Relaxed surfaces of Ir3B2Zn (P42/mmc)

Miller indices refer to the conventional cell with roughly a = 2.8 Å, c = 18.0 Å. A slab's termination, or an adsorbate's site, needn't be the most stable one. Unless it was free, the lattice is the bulk crystal's, which may come from another functional.

A (001) slab (8 B, 12 Ir and 4 Zn atoms), relaxed in RPBE:
24
Lattice="2.8319 0 0 0 5.6638 0 0 0 32.5711" pbc="T T F"
Zn 1.416 0 7.41
Ir 0 1.419 9.164
Ir 0 4.245 9.164
B 1.416 2.832 10.045
B 1.416 0 10.105
Ir 0 0 11.74
Ir 0 2.832 11.72
B 0 1.411 13.358
B 0 4.252 13.358
Ir 1.416 0 14.325
Ir 1.416 2.832 14.299
Zn 0 1.416 16.286
Zn 0 4.248 16.286
Ir 1.416 2.832 18.246
Ir 1.416 0 18.272
B 0 1.421 19.213
B 0 4.243 19.213
Ir 0 2.832 20.831
Ir 0 0 20.851
B 1.416 0 22.526
B 1.416 2.832 22.466
Ir 0 1.413 23.407
Ir 0 4.251 23.407
Zn 1.416 2.832 25.161

A (001) slab with C added as an adsorbate (16 B, 1 C, 24 Ir and 8 Zn atoms), relaxed in RPBE with the first 38 atoms held:
49
Lattice="5.6638 0 0 0 5.6638 0 0 0 32.5711" pbc="T T F"
Zn 1.416 0 6.16
Zn 4.248 0 6.16
Ir 0 1.419 7.914
Ir 2.832 1.419 7.914
Ir 0 4.245 7.914
Ir 2.832 4.245 7.914
B 1.416 2.832 8.795
B 4.248 2.832 8.795
B 1.416 0 8.855
B 4.248 0 8.855
Ir 0 0 10.49
Ir 2.832 0 10.49
Ir 0 2.832 10.47
Ir 2.832 2.832 10.47
B 0 1.411 12.108
B 2.832 1.411 12.108
B 0 4.252 12.108
B 2.832 4.252 12.108
Ir 1.416 2.832 13.049
Ir 4.248 2.832 13.049
Ir 1.416 0 13.075
Ir 4.248 0 13.075
Zn 0 1.416 15.036
Zn 2.832 1.416 15.036
Zn 0 4.248 15.036
Zn 2.832 4.248 15.036
Ir 1.416 0 17.022
Ir 4.248 0 17.022
Ir 1.416 2.832 16.996
Ir 4.248 2.832 16.996
B 0 1.421 17.963
B 2.832 1.421 17.963
B 0 4.243 17.963
B 2.832 4.243 17.963
Ir 0 0 19.601
Ir 2.832 0 19.601
Ir 0 2.832 19.581
Ir 2.832 2.832 19.581
B 1.42 2.803 21.227
B 4.244 2.803 21.227
B 1.412 5.66 21.242
B 4.252 5.66 21.242
Ir 2.832 1.412 22.143
Ir 0 4.213 22.136
Ir 2.832 4.261 22.134
Ir 0 1.347 22.276
C 0 2.014 24.075
Zn 1.573 3.211 24.122
Zn 4.091 3.211 24.122

A (001) slab (16 B, 24 Ir and 8 Zn atoms), relaxed in RPBE with the first 38 atoms held:
48
Lattice="5.6638 0 0 0 5.6638 0 0 0 32.5711" pbc="T T F"
Zn 1.416 0 6.16
Zn 4.248 0 6.16
Ir 0 1.419 7.914
Ir 2.832 1.419 7.914
Ir 0 4.245 7.914
Ir 2.832 4.245 7.914
B 1.416 2.832 8.795
B 4.248 2.832 8.795
B 1.416 0 8.855
B 4.248 0 8.855
Ir 0 0 10.49
Ir 2.832 0 10.49
Ir 0 2.832 10.47
Ir 2.832 2.832 10.47
B 0 1.411 12.108
B 2.832 1.411 12.108
B 0 4.252 12.108
B 2.832 4.252 12.108
Ir 1.416 2.832 13.049
Ir 4.248 2.832 13.049
Ir 1.416 0 13.075
Ir 4.248 0 13.075
Zn 0 1.416 15.036
Zn 2.832 1.416 15.036
Zn 0 4.248 15.036
Zn 2.832 4.248 15.036
Ir 1.416 0 17.022
Ir 4.248 0 17.022
Ir 1.416 2.832 16.996
Ir 4.248 2.832 16.996
B 0 1.421 17.963
B 2.832 1.421 17.963
B 0 4.243 17.963
B 2.832 4.243 17.963
Ir 0 0 19.601
Ir 2.832 0 19.601
Ir 0 2.832 19.581
Ir 2.832 2.832 19.581
B 1.414 2.837 21.218
B 4.25 2.837 21.218
B 1.416 0.003 21.28
B 4.248 0.003 21.28
Ir 0 1.418 22.155
Ir 2.832 1.418 22.155
Ir 0 4.254 22.159
Ir 2.832 4.254 22.159
Zn 1.416 2.832 23.919
Zn 4.248 2.832 23.919

A (001) slab with CH3 added as an adsorbate (16 B, 1 C, 3 H, 24 Ir and 8 Zn atoms), relaxed in RPBE with the first 38 atoms held:
52
Lattice="5.6638 0 0 0 5.6638 0 0 0 32.5711" pbc="T T F"
Zn 1.416 0 6.16
Zn 4.248 0 6.16
Ir 0 1.419 7.914
Ir 2.832 1.419 7.914
Ir 0 4.245 7.914
Ir 2.832 4.245 7.914
B 1.416 2.832 8.795
B 4.248 2.832 8.795
B 1.416 0 8.855
B 4.248 0 8.855
Ir 0 0 10.49
Ir 2.832 0 10.49
Ir 0 2.832 10.47
Ir 2.832 2.832 10.47
B 0 1.411 12.108
B 2.832 1.411 12.108
B 0 4.252 12.108
B 2.832 4.252 12.108
Ir 1.416 2.832 13.049
Ir 4.248 2.832 13.049
Ir 1.416 0 13.075
Ir 4.248 0 13.075
Zn 0 1.416 15.036
Zn 2.832 1.416 15.036
Zn 0 4.248 15.036
Zn 2.832 4.248 15.036
Ir 1.416 0 17.022
Ir 4.248 0 17.022
Ir 1.416 2.832 16.996
Ir 4.248 2.832 16.996
B 0 1.421 17.963
B 2.832 1.421 17.963
B 0 4.243 17.963
B 2.832 4.243 17.963
Ir 0 0 19.601
Ir 2.832 0 19.601
Ir 0 2.832 19.581
Ir 2.832 2.832 19.581
B 1.417 2.832 21.219
B 4.248 2.832 21.238
B 1.418 -0.001 21.29
B 4.248 0 21.286
Ir 2.837 1.42 22.147
Ir 5.662 1.419 22.145
Ir 2.836 4.243 22.148
Ir 5.662 4.244 22.146
Zn 1.417 2.832 23.875
Zn 4.255 2.831 24.149
C 4.278 2.814 26.157
H 3.772 1.91 26.525
H 3.761 3.703 26.544
H 5.305 2.816 26.55

A (001) slab with CH3 added as an adsorbate (16 B, 1 C, 3 H, 24 Ir and 8 Zn atoms), relaxed in RPBE with the first 38 atoms held:
52
Lattice="5.6638 0 0 0 5.6638 0 0 0 32.5711" pbc="T T F"
Zn 1.416 0 6.16
Zn 4.248 0 6.16
Ir 0 1.419 7.914
Ir 2.832 1.419 7.914
Ir 0 4.245 7.914
Ir 2.832 4.245 7.914
B 1.416 2.832 8.795
B 4.248 2.832 8.795
B 1.416 0 8.855
B 4.248 0 8.855
Ir 0 0 10.49
Ir 2.832 0 10.49
Ir 0 2.832 10.47
Ir 2.832 2.832 10.47
B 0 1.411 12.108
B 2.832 1.411 12.108
B 0 4.252 12.108
B 2.832 4.252 12.108
Ir 1.416 2.832 13.049
Ir 4.248 2.832 13.049
Ir 1.416 0 13.075
Ir 4.248 0 13.075
Zn 0 1.416 15.036
Zn 2.832 1.416 15.036
Zn 0 4.248 15.036
Zn 2.832 4.248 15.036
Ir 1.416 0 17.022
Ir 4.248 0 17.022
Ir 1.416 2.832 16.996
Ir 4.248 2.832 16.996
B 0 1.421 17.963
B 2.832 1.421 17.963
B 0 4.243 17.963
B 2.832 4.243 17.963
Ir 0 0 19.601
Ir 2.832 0 19.601
Ir 0 2.832 19.581
Ir 2.832 2.832 19.581
B 1.439 2.832 21.23
B 4.225 2.832 21.23
B 1.444 0 21.293
B 4.22 0 21.293
Ir 0 1.412 22.108
Ir 0 4.25 22.109
Ir 2.832 1.429 22.194
Ir 2.832 4.235 22.192
Zn 1.306 2.827 24
Zn 4.357 2.827 24
C 0 2.825 25.85
H 0 1.823 26.295
H 0.859 3.391 26.255
H 4.805 3.391 26.255
